Relaxed crystal structures

Ca2PtAg (P21/m), relaxed in r2SCAN:
{"group": "P2_1/m", "cell": {"a": 5.857, "b": 4.465, "c": 7.97, "beta": 110.67}, "sites": [["Ca", "2e", 0.2067, 0.25, 0.4368], ["Ca", "2e", 0.234, 0.25, 0.9216], ["Pt", "2e", 0.6452, 0.25, 0.2895], ["Ag", "2e", 0.6636, 0.25, 0.7849]]}

SrCa2Rh (Cmcm), relaxed in r2SCAN:
{"group": "Cmcm", "cell": {"a": 4.187, "b": 12.84, "c": 9.555}, "sites": [["Sr", "4c", 0, 0.0776, 0.25], ["Ca", "8f", 0, 0.3441, 0.0709], ["Rh", "4c", 0, 0.753, 0.25]]}

SrCa2Rh (Pnma), relaxed in r2SCAN:
{"group": "Pnma", "cell": {"a": 7.893, "b": 9.751, "c": 6.562}, "sites": [["Sr", "4c", 0.0413, 0.25, 0.869], ["Ca", "8d", 0.1647, 0.0705, 0.3427], ["Rh", "4c", 0.8803, 0.25, 0.431]]}

Ca2PdCu (P21/m), relaxed in r2SCAN:
{"group": "P2_1/m", "cell": {"a": 5.776, "b": 4.26, "c": 8.164, "beta": 110.72}, "sites": [["Ca", "2e", 0.2151, 0.25, 0.4311], ["Ca", "2e", 0.2205, 0.25, 0.9279], ["Pd", "2e", 0.6291, 0.25, 0.2822], ["Cu", "2e", 0.633, 0.25, 0.783]]}

Ca2GaGe (Amm2), relaxed in r2SCAN:
{"group": "Amm2", "cell": {"a": 4.132, "b": 4.445, "c": 11.043}, "sites": [["Ca", "2a", 0, 0, 0], ["Ca", "2b", 0.5, 0, 0.2793], ["Ga", "2a", 0, 0, 0.7082], ["Ge", "2b", 0.5, 0, 0.5674]]}

Ca2AlGe (Amm2), relaxed in r2SCAN:
{"group": "Amm2", "cell": {"a": 4.161, "b": 4.514, "c": 11.213}, "sites": [["Ca", "2a", 0, 0, 0], ["Ca", "2b", 0.5, 0, 0.2826], ["Al", "2a", 0, 0, 0.7033], ["Ge", "2b", 0.5, 0, 0.5677]]}

Ca2HgTl (Fm-3m), relaxed in r2SCAN:
{"group": "Fm-3m", "cell": {"a": 7.611}, "sites": [["Ca", "8c", 0.25, 0.25, 0.25], ["Hg", "4a", 0, 0, 0], ["Tl", "4b", 0.5, 0.5, 0.5]]}

Ca2HgTl (Amm2), relaxed in r2SCAN:
{"group": "Amm2", "cell": {"a": 5.009, "b": 3.874, "c": 11.878}, "sites": [["Ca", "2a", 0, 0, 0], ["Ca", "2b", 0.5, 0, 0.2909], ["Hg", "2a", 0, 0, 0.728], ["Tl", "2b", 0.5, 0, 0.5653]]}
